Relaxed surfaces of AuAlCd2S4 (I-42m)

Miller indices refer to the conventional cell with roughly a = 5.8 Å, c = 10.9 Å. A slab's termination, or an adsorbate's site, needn't be the most stable one. Unless it was free, the lattice is the bulk crystal's, which may come from another functional.

A (101) slab (6 Al, 6 Au, 12 Cd and 24 S atoms), relaxed in r2SCAN with the first 22 atoms held:
48
Lattice="5.7558 0 0 0 12.5223 0 0 0 29.7153" pbc="T T F"
S 4.435 5.465 11.505
S 1.557 11.726 11.505
Au 2.878 3.615 12.302
Au 0 9.877 12.302
S 4.435 1.766 13.098
S 1.557 8.027 13.098
Cd 0 6.085 13.58
Cd 2.878 12.346 13.58
S 1.321 4.033 14.271
S 4.199 10.294 14.271
Al 0 2.293 14.858
Al 2.878 8.554 14.858
S 1.321 0.552 15.444
S 4.199 6.813 15.444
Cd 2.878 4.762 16.136
Cd 0 11.023 16.136
S 4.435 2.819 16.617
S 1.557 9.08 16.617
Au 2.878 0.97 17.414
Au 0 7.231 17.414
S 1.557 5.382 18.21
S 4.435 11.643 18.21
S 4.689 4.516 7.791
S 1.748 10.607 7.824
Au 0.006 12.043 8.276
Cd 3.085 3.16 8.861
Cd 0.33 8.885 8.996
S 1.401 6.681 9.082
S 3.955 0.641 9.172
Al 5.718 5.039 9.648
Al 2.837 11.251 9.696
S 1.219 3.252 10.417
S 4.114 9.492 10.378
Cd 5.734 1.121 11.001
Cd 2.848 7.335 11.015
Cd 5.726 3.512 18.701
Cd 2.856 9.726 18.714
S 1.236 1.355 19.338
S 4.097 7.595 19.299
Al 5.715 12.118 20.02
Al 2.84 5.807 20.067
S 1.077 10.205 20.543
S 4.279 4.166 20.633
Cd 3.208 1.961 20.72
Cd 0.207 7.686 20.854
Au 2.884 11.326 21.439
S 4.626 0.239 21.892
S 1.811 6.33 21.924

A (101) slab (3 Al, 3 Au, 6 Cd and 12 S atoms), relaxed in r2SCAN with the first 10 atoms held:
24
Lattice="5.7558 0 0 -2.8779 6.2611 0 0 0 28.919" pbc="T T F"
Au 2.878 3.615 11.505
S 4.435 1.766 12.302
Cd 0 6.085 12.783
S 1.321 4.033 13.475
Al 0 2.293 14.061
S 1.321 0.552 14.648
Cd 2.878 4.762 15.339
S 4.435 2.819 15.821
Au 2.878 0.97 16.617
S 1.557 5.382 17.414
S -1.332 4.507 7.198
Cd 3.17 2.709 8.169
S 4.128 0.417 8.316
Al -0.085 4.976 8.913
S 1.21 3.215 9.677
Cd -0.039 1.054 10.085
S -1.349 5.473 10.801
Cd 0.079 3.401 17.757
S 1.225 1.285 18.62
Al 2.849 5.759 19.216
S -1.65 3.917 19.706
Cd 3.222 1.573 19.99
Au 0.136 4.935 20.739
S 4.788 0.065 21.216

A (110) slab (3 Al, 3 Au, 6 Cd and 12 S atoms), relaxed in r2SCAN with the first 8 atoms held:
24
Lattice="6.8909 0 0 -2.0831 6.5685 0 0 0 24.7222" pbc="T T F"
S 5.861 0.754 11.26
Cd 3.445 0 11.427
Cd -1.042 3.284 11.427
S 1.374 4.038 11.594
Au 0 0 13.462
S 2.331 1.023 13.462
Al 2.404 3.284 13.462
S 4.537 4.038 13.462
S 1.485 3.957 6.915
S 5.94 0.696 7.503
Cd -0.66 3.159 7.842
Cd 1.597 6.242 7.842
Au 1.835 3.701 9.258
S 2.132 0.829 9.421
S 4.662 4.285 9.421
Al -2.037 6.535 9.382
S 1.371 4.041 15.301
Cd -1.044 3.362 15.545
Cd 1.287 6.547 15.545
S 5.769 0.821 15.589
Al -1.838 6.389 16.961
Au 3.073 2.794 17.321
S 2.142 0.662 17.681
S 4.824 4.327 17.681

A (102) slab (6 Al, 6 Au, 12 Cd and 24 S atoms), relaxed in r2SCAN with the first 16 atoms held:
48
Lattice="5.7558 0 0 0 16.0062 0 0 0 24.706" pbc="T T F"
S 4.435 3.8 11.189
Au 2.878 1.794 11.353
Cd 2.878 5.795 11.353
S 4.199 7.96 11.353
Al 2.878 9.797 11.353
S 4.199 11.633 11.353
Cd 2.878 13.798 11.353
S 4.435 15.793 11.517
S 1.557 9.734 13.189
S 1.321 1.56 13.353
Cd 0 3.725 13.353
Au 0 7.727 13.353
Cd 0 11.728 13.353
S 1.321 13.893 13.352
Al 0 15.73 13.353
S 1.557 5.72 13.517
S 4.144 12.063 6.806
S 4.425 7.913 7
S 4.174 15.673 7.344
S 4.535 3.875 7.388
Cd 3.126 9.849 7.74
Cd 3.222 1.946 7.95
Al 3.241 13.767 7.896
Au 2.866 6.547 8.03
Au 4.807 11.921 9.076
Al 5.664 3.827 9.247
Cd 5.674 7.893 9.195
S 1.48 13.706 9.233
Cd 0.024 15.799 9.316
S 1.242 1.967 9.432
S 1.216 5.692 9.443
S 1.451 9.962 9.586
S 4.329 15.564 15.12
S 4.094 3.828 15.263
S 4.12 7.553 15.274
Cd 2.902 9.728 15.39
Cd 2.796 1.627 15.511
Al 2.786 5.693 15.459
S 4.358 11.821 15.473
Au 1.929 13.606 15.63
Au 5.744 2.974 16.676
Cd 0.344 7.574 16.756
Al 0.363 11.759 16.81
Cd 0.248 15.678 16.966
S 1.657 5.645 17.318
S 1.296 9.853 17.362
S 1.547 1.607 17.706
S 1.266 13.464 17.9

A (001) slab (3 Al, 3 Au, 6 Cd and 12 S atoms), relaxed in r2SCAN with the first 10 atoms held:
24
Lattice="5.7558 0 0 0 5.7558 0 0 0 31.0616" pbc="T T F"
Cd 2.878 0 12.751
Cd 0 2.878 12.751
S 1.321 1.321 14.254
S 4.435 4.435 14.254
Al 0 0 15.531
Au 2.878 2.878 15.531
S 4.435 1.321 16.807
S 1.321 4.435 16.807
Cd 2.878 0 18.311
Cd 0 2.878 18.311
Cd 0 2.878 8.409
S 1.858 1.433 8.582
S 3.898 4.322 8.582
Au 0 0 9.114
Al 2.878 2.878 10.094
S 4.254 1.541 11.235
S 1.502 4.215 11.235
S 1.502 1.541 19.827
S 4.254 4.215 19.827
Al 2.878 2.878 20.967
Au 0 0 21.948
S 3.898 1.433 22.48
S 1.858 4.322 22.48
Cd 0 2.878 22.653
